Computed properties of Hf4Sn2Bi3Sb3 (Fmm2)

This crystal was built from Hf2SnSb3 (P-4m2; itself a constructed crystal) by replacing 50% of the Sb by Bi in an ordered pattern.

The DFT code relaxed the cell in r2SCAN, with the DFT code's soft PAW datasets, plane waves to 500 eV, Gaussian smearing of 0.1 eV. A copy was also relaxed with the hybrid HSE06 and PBEsol.

Computing times, on virtual CPUs of a shared AMD EPYC server
Method | k-points | One run
r2SCAN | 5×5×5 | 2.4 min on 1 CPU
PBEsol | 5×5×5 | 94 s on 1 CPU
r2SCAN+SOC | 5×5×5 | 2 min on 4 CPUs
HSE06 | 5×5×5 | 2.2 min on 8 CPUs
HSE03 | 5×5×5 | 1.9 min on 8 CPUs
One run is the wall time to compute the 12-atom cell from scratch, at fixed geometry with those k-points, plus any analysis of its bands, orbitals and charges, which differs between methods.

HSE06 tends to make a metal's bands too wide and its moments too large, so a GGA is often nearer to measurement. The density of states is a broadened average over interpolated bands, and can be 20% or more from the value at the Fermi level itself.

data_Hf4Sn2Bi3Sb3
_symmetry_space_group_name_H-M 'Fmm2'
_symmetry_Int_Tables_number 42
_cell_length_a 8.265
_cell_length_b 8.268
_cell_length_c 17.543
_cell_angle_alpha 90
_cell_angle_beta 90
_cell_angle_gamma 90
loop_
_atom_site_label
_atom_site_fract_x
_atom_site_fract_y
_atom_site_fract_z
Sn1 0.2497 0 0.2501
Bi1 0 0.2505 0.25
Sb1 0 0 0.0584
Bi2 0 0 0.5582
Sb2 0.25 0.25 0.4416
Hf1 0 0 0.8868
Hf2 0 0 0.3845
Hf3 0.25 0.25 0.1144

Property | r2SCAN | HSE06 | PBEsol
Formation energy (eV/atom) | −0.243 | −0.293 | −0.270
Volume per atom (Å³) | 24.98 | 24.75 | 24.29
Bulk modulus (GPa) | n/a | n/a | 90
Density of states within 0.4 eV of E_F (states/eV per atom) | 0.36 | 0.30 | 0.39
Shear modulus (GPa) | n/a | n/a | 42
Debye temperature from elasticity (K) | n/a | n/a | 223

It has no band gap in r2SCAN. It has none in HSE06 or HSE03 either.

At 0 K, r2SCAN finds no imaginary vibration at the zone centre. Its r2SCAN energy of mixing from Hf2SnSb3 and Hf2SnBi3 in the P-4m2 structure is +29 meV/atom.